Relaxed crystal structures

Li2TiSe3 (C2/m), relaxed in r2SCAN:
{"group": "C2/m", "cell": {"a": 6.495, "b": 11.257, "c": 6.652, "beta": 109.18}, "sites": [["Ti", "4g", 0, 0.168, 0], ["Li", "2b", 0, 0.5, 0], ["Li", "2c", 0, 0, 0.5], ["Li", "4h", 0, 0.663, 0.5], ["Se", "4i", 0.2263, 0, 0.2352], ["Se", "8j", 0.2546, 0.3239, 0.2338]]}

LiTaSe2 (R3m), relaxed in r2SCAN:
{"group": "R3m", "cell": {"a": 3.494, "c": 20.502}, "sites": [["Ta", "3a", 0, 0, 0], ["Li", "3a", 0, 0, 0.1629], ["Se", "3a", 0, 0, 0.7476], ["Se", "3a", 0, 0, 0.5853]]}

Li2Ta2Se3S (P3m1), relaxed in r2SCAN:
{"group": "P3m1", "cell": {"a": 3.459, "c": 13.446}, "sites": [["Li", "1a", 0, 0, 0], ["S", "1b", "1/3", "2/3", 0.12], ["Ta", "1a", 0, 0, 0.2337], ["Se", "1b", "1/3", "2/3", 0.3586], ["Li", "1a", 0, 0, 0.4912], ["Se", "1c", "2/3", "1/3", 0.6192], ["Ta", "1a", 0, 0, 0.7437], ["Se", "1c", "2/3", "1/3", 0.8679]]}

LiBe4PSe3 (P3m1), relaxed in r2SCAN:
{"group": "P3m1", "cell": {"a": 3.672, "c": 13.27}, "sites": [["Li", "1a", 0, 0, 0], ["Se", "1b", "1/3", "2/3", 0.1886], ["Be", "1c", "2/3", "1/3", 0.2462], ["Se", "1c", "2/3", "1/3", 0.4174], ["Be", "1b", "1/3", "2/3", 0.3711], ["Be", "1c", "2/3", "1/3", 0.6663], ["P", "1b", "1/3", "2/3", 0.6669], ["Be", "1b", "1/3", "2/3", 0.8235], ["Se", "1c", "2/3", "1/3", 0.9029]]}

LiWSe2 (P-1), relaxed in r2SCAN:
{"group": "P-1", "cell": {"a": 6.901, "b": 7.095, "c": 6.641, "alpha": 90.12, "beta": 89.69, "gamma": 119.41}, "sites": [["W", "2i", 0.3063, 0.2972, 0.4992], ["W", "2i", 0.7482, 0.3139, 0.4952], ["Se", "2i", 0.4124, 0.5674, 0.7818], ["Se", "2i", 0.9255, 0.6095, 0.7463], ["Se", "2i", 0.416, 0.0658, 0.7162], ["Se", "2i", 0.9128, 0.0923, 0.692], ["Li", "2i", 0.224, 0.2004, -0.0153], ["Li", "2i", 0.7517, 0.2418, -0.0343]]}

Li3Ta3Se4S2 (R3m), relaxed in r2SCAN:
{"group": "R3m", "cell": {"a": 3.446, "c": 60.276}, "sites": [["Ta", "3a", 0, 0, 0], ["Ta", "3a", 0, 0, 0.114], ["Ta", "3a", 0, 0, 0.228], ["Li", "3a", 0, 0, 0.057], ["Li", "3a", 0, 0, 0.1708], ["Li", "3a", 0, 0, 0.2803], ["Se", "3a", 0, 0, 0.6946], ["Se", "3a", 0, 0, 0.4195], ["Se", "3a", 0, 0, 0.4751], ["Se", "3a", 0, 0, 0.8667], ["S", "3a", 0, 0, 0.6412], ["S", "3a", 0, 0, 0.92]]}

LiTa2NSe2 (R-3m), relaxed in r2SCAN:
{"group": "R-3m", "cell": {"a": 3.228, "c": 29.556}, "sites": [["Li", "3a", 0, 0, 0], ["N", "3b", 0, 0, 0.5], ["Ta", "6c", 0, 0, 0.1216], ["Se", "6c", 0, 0, 0.3953]]}
